Relaxed surfaces of ZrGeO4 (I41/a)

Miller indices refer to the conventional cell with roughly a = 4.9 Å, c = 10.6 Å. A slab's termination, or an adsorbate's site, needn't be the most stable one. Unless it was free, the lattice is the bulk crystal's, which may come from another functional.

A (001) slab with H2O added as an adsorbate (8 Ge, 2 H, 33 O and 8 Zr atoms), relaxed in r2SCAN with the first 24 atoms held:
51
Lattice="4.8724 4.8724 0 -4.8724 4.8724 0 0 0 24.674" pbc="T T F"
O 1.237 2.61 6.226
O -1.237 4.698 6.226
O 3.635 4.698 6.226
O 1.237 7.483 6.226
Ge 0 3.654 6.955
Ge 0 8.527 6.955
Zr -2.436 6.091 7.179
Zr 2.436 6.091 7.179
O -0.889 2.412 7.895
O -3.983 4.896 7.895
O 0.889 4.896 7.895
O -0.889 7.285 7.895
O 1.591 2.328 8.939
O -1.591 4.981 8.939
O 3.281 4.981 8.939
O 1.591 7.2 8.939
Zr 0 1.218 9.758
Ge -2.436 3.654 9.751
Ge 2.436 3.654 9.751
Zr 0 6.091 9.758
O -1.128 2.813 10.601
O -3.745 4.496 10.601
O 1.128 4.496 10.601
O -1.128 7.685 10.601
O 1.126 2.059 11.585
O -1.13 5.25 11.568
O 3.739 5.245 11.556
O 1.13 6.93 11.57
Zr 0.005 3.66 12.42
Ge -2.43 6.097 12.43
Ge 2.434 6.078 12.417
Zr -0.008 8.526 12.409
O -1.585 2.524 13.24
O -3.286 4.774 13.245
O -1.584 7.417 13.247
O 1.591 4.768 13.253
O -0.899 4.802 14.228
O 3.993 4.852 14.231
O 0.912 2.475 14.324
O 0.876 7.34 14.258
Zr -2.443 3.631 14.97
Zr 2.477 3.692 15.074
Ge 0.015 1.21 15.174
Ge -0.029 6.069 15.156
O 1.171 5.08 15.946
O -1.262 7.036 15.926
O -1.253 2.21 15.958
O -3.685 4.987 15.968
O 3.342 4.486 17.079
H 4.288 4.327 17.214
H 3.165 5.442 17.151

A (001) slab with H2O added as an adsorbate (8 Ge, 2 H, 33 O and 8 Zr atoms), relaxed in r2SCAN with the first 24 atoms held:
51
Lattice="4.8724 4.8724 0 -4.8724 4.8724 0 0 0 24.674" pbc="T T F"
O 1.237 2.61 6.226
O -1.237 4.698 6.226
O 3.635 4.698 6.226
O 1.237 7.483 6.226
Ge 0 3.654 6.955
Ge 0 8.527 6.955
Zr -2.436 6.091 7.179
Zr 2.436 6.091 7.179
O -0.889 2.412 7.895
O -3.983 4.896 7.895
O 0.889 4.896 7.895
O -0.889 7.285 7.895
O 1.591 2.328 8.939
O -1.591 4.981 8.939
O 3.281 4.981 8.939
O 1.591 7.2 8.939
Zr 0 1.218 9.758
Ge -2.436 3.654 9.751
Ge 2.436 3.654 9.751
Zr 0 6.091 9.758
O -1.128 2.813 10.601
O -3.745 4.496 10.601
O 1.128 4.496 10.601
O -1.128 7.685 10.601
O 1.133 2.064 11.56
O 3.744 5.248 11.584
O -1.128 5.252 11.57
O 1.128 6.93 11.565
Zr 0.002 3.652 12.41
Ge -2.436 6.098 12.416
Ge 2.43 6.088 12.428
Zr -0.001 8.524 12.42
O -1.59 2.544 13.23
O -3.286 4.778 13.232
O 1.586 4.766 13.249
O -1.594 7.41 13.255
O 0.892 7.361 14.218
O 0.875 2.453 14.253
O -0.874 4.842 14.263
O 3.968 4.843 14.331
Zr 2.406 3.629 15.033
Zr -2.433 3.666 14.97
Ge -0.004 1.23 15.231
Ge 0.028 6.108 15.158
O 1.256 5.139 15.949
O -1.246 2.287 15.952
O -3.624 5.049 15.951
O -1.16 7.108 15.969
O 1.524 2.84 17.035
H 2.224 2.315 17.447
H 1.231 3.572 17.589

A (001) slab (8 Ge, 32 O and 8 Zr atoms), relaxed in HSE06+D4 with the first 24 atoms held:
48
Lattice="4.8724 4.8724 0 -4.8724 4.8724 0 0 0 24.674" pbc="T T F"
O 1.237 2.61 6.226
O -1.237 4.698 6.226
O 3.635 4.698 6.226
O 1.237 7.483 6.226
Ge 0 3.654 6.955
Ge 0 8.527 6.955
Zr -2.436 6.091 7.179
Zr 2.436 6.091 7.179
O -0.889 2.412 7.895
O -3.983 4.896 7.895
O 0.889 4.896 7.895
O -0.889 7.285 7.895
O 1.591 2.328 8.939
O -1.591 4.981 8.939
O 3.281 4.981 8.939
O 1.591 7.2 8.939
Zr 0 1.218 9.758
Ge -2.436 3.654 9.751
Ge 2.436 3.654 9.751
Zr 0 6.091 9.758
O -1.128 2.813 10.601
O -3.745 4.496 10.601
O 1.128 4.496 10.601
O -1.128 7.685 10.601
O 1.124 2.059 11.546
O -1.124 5.25 11.546
O 3.749 5.25 11.546
O 1.124 6.931 11.546
Zr 0 3.654 12.382
Ge -2.436 6.091 12.386
Ge 2.436 6.091 12.386
Zr 0 8.527 12.382
O -1.591 2.547 13.19
O -3.282 4.762 13.19
O 1.591 4.762 13.19
O -1.591 7.419 13.19
O 0.892 2.465 14.221
O -0.892 4.843 14.221
O 3.981 4.843 14.221
O 0.892 7.338 14.221
Zr -2.436 3.654 14.927
Zr 2.436 3.654 14.927
Ge 0 1.218 15.147
Ge 0 6.091 15.147
O -1.236 2.265 15.868
O -3.636 5.043 15.868
O 1.236 5.043 15.868
O -1.236 7.138 15.868

A (001) slab with H2O added as an adsorbate (8 Ge, 2 H, 33 O and 8 Zr atoms), relaxed in HSE06+D4 with the first 24 atoms held:
51
Lattice="4.8724 4.8724 0 -4.8724 4.8724 0 0 0 24.674" pbc="T T F"
O 1.237 2.61 6.226
O -1.237 4.698 6.226
O 3.635 4.698 6.226
O 1.237 7.483 6.226
Ge 0 3.654 6.955
Ge 0 8.527 6.955
Zr -2.436 6.091 7.179
Zr 2.436 6.091 7.179
O -0.889 2.412 7.895
O -3.983 4.896 7.895
O 0.889 4.896 7.895
O -0.889 7.285 7.895
O 1.591 2.328 8.939
O -1.591 4.981 8.939
O 3.281 4.981 8.939
O 1.591 7.2 8.939
Zr 0 1.218 9.758
Ge -2.436 3.654 9.751
Ge 2.436 3.654 9.751
Zr 0 6.091 9.758
O -1.128 2.813 10.601
O -3.745 4.496 10.601
O 1.128 4.496 10.601
O -1.128 7.685 10.601
O 1.13 2.062 11.528
O -1.126 5.251 11.542
O 1.126 6.931 11.54
O 3.75 5.25 11.557
Zr 0.007 3.654 12.374
Ge -2.434 6.102 12.378
Ge 2.43 6.084 12.391
Zr -0.004 8.521 12.385
O -1.586 2.536 13.198
O -3.286 4.781 13.193
O 1.584 4.762 13.2
O -1.59 7.414 13.206
O 0.883 2.461 14.169
O -0.878 4.834 14.2
O 0.903 7.38 14.169
O 3.962 4.829 14.262
Zr -2.428 3.675 14.902
Zr 2.399 3.619 15
Ge -0.011 1.226 15.102
Ge 0.03 6.11 15.084
O 1.265 5.141 15.846
O -1.185 2.321 15.889
O -3.617 5.092 15.877
O -1.168 7.106 15.865
O 1.53 2.817 16.983
H 1.718 1.867 17.062
H 0.587 2.967 17.131
